Relaxed structures: Ba2MoO4

Films of Ba2MoO4 with (001) faces were cut to different thicknesses. Each has the bulk's composition, and bare surfaces. Indices refer to the conventional cell of the ordered crystal (I4/mmm). The in-plane lattice was held at the bulk's, and all atoms relaxed.

The (001) surface of Ba2MoO4 (I4/mmm), 6.7 Å film, relaxed in r2SCAN:
7
Lattice="3.9882 0 0 0 3.9882 0 0 0 17.187" pbc="T T F"
O 1.994 1.994 6.528
Ba 0 0 6.581
O 1.994 0 8.593
O 0 1.994 8.593
Mo 1.994 1.994 8.593
Ba 0 0 10.606
O 1.994 1.994 10.659

The (001) surface of Ba2MoO4 (I4/mmm), 6.7 Å film, relaxed in PBEsol:
7
Lattice="3.9617 0 0 0 3.9617 0 0 0 17.187" pbc="T T F"
O 1.981 1.981 6.529
Ba 0 0 6.616
O 1.981 0 8.593
O 0 1.981 8.593
Mo 1.981 1.981 8.593
Ba 0 0 10.571
O 1.981 1.981 10.658

The (001) surface of Ba2MoO4 (I4/mmm), 13.5 Å film, relaxed in r2SCAN:
14
Lattice="3.9882 0 0 0 3.9882 0 0 0 23.9225" pbc="T T F"
O 1.994 1.994 6.487
Ba 0 0 6.557
O 1.994 0 8.544
O 0 1.994 8.544
Mo 1.994 1.994 8.546
Ba 0 0 10.567
O 1.994 1.994 10.658
O 0 0 13.264
Ba 1.994 1.994 13.355
Mo 0 0 15.376
O 1.994 0 15.378
O 0 1.994 15.378
O 0 0 17.435
Ba 1.994 1.994 17.366

The (001) surface of Ba2MoO4 (I4/mmm), 13.5 Å film, relaxed in PBEsol:
14
Lattice="3.9617 0 0 0 3.9617 0 0 0 23.9225" pbc="T T F"
O 1.981 1.981 6.534
Ba 0 0 6.63
O 1.981 0 8.584
O 0 1.981 8.584
Mo 1.981 1.981 8.587
Ba 0 0 10.584
O 1.981 1.981 10.687
O 0 0 13.236
Ba 1.981 1.981 13.338
Mo 0 0 15.336
O 1.981 0 15.338
O 0 1.981 15.338
Ba 1.981 1.981 17.292
O 0 0 17.388

The (001) surface of Ba2MoO4 (I4/mmm), 20.2 Å film, relaxed in r2SCAN:
21
Lattice="3.9882 0 0 0 3.9882 0 0 0 30.658" pbc="T T F"
O 1.994 1.994 6.45
Ba 0 0 6.519
O 1.994 0 8.506
O 0 1.994 8.506
Mo 1.994 1.994 8.508
Ba 0 0 10.534
O 1.994 1.994 10.614
O 0 0 13.222
Ba 1.994 1.994 13.325
Mo 0 0 15.329
O 1.994 0 15.329
O 0 1.994 15.329
Ba 1.994 1.994 17.333
O 0 0 17.436
O 1.994 1.994 20.044
Ba 0 0 20.124
Mo 1.994 1.994 22.15
O 1.994 0 22.152
O 0 1.994 22.152
Ba 0 0 24.139
O 1.994 1.994 24.208

The (001) surface of Ba2MoO4 (I4/mmm), 20.2 Å film, relaxed in PBEsol:
21
Lattice="3.9617 0 0 0 3.9617 0 0 0 30.658" pbc="T T F"
O 1.981 1.981 6.542
Ba 0 0 6.64
O 1.981 0 8.592
O 0 1.981 8.592
Mo 1.981 1.981 8.594
Ba 0 0 10.595
O 1.981 1.981 10.688
O 0 0 13.238
Ba 1.981 1.981 13.353
Mo 0 0 15.329
O 1.981 0 15.329
O 0 1.981 15.329
Ba 1.981 1.981 17.305
O 0 0 17.42
O 1.981 1.981 19.97
Ba 0 0 20.063
O 1.981 0 22.066
O 0 1.981 22.066
Mo 1.981 1.981 22.064
Ba 0 0 24.018
O 1.981 1.981 24.116
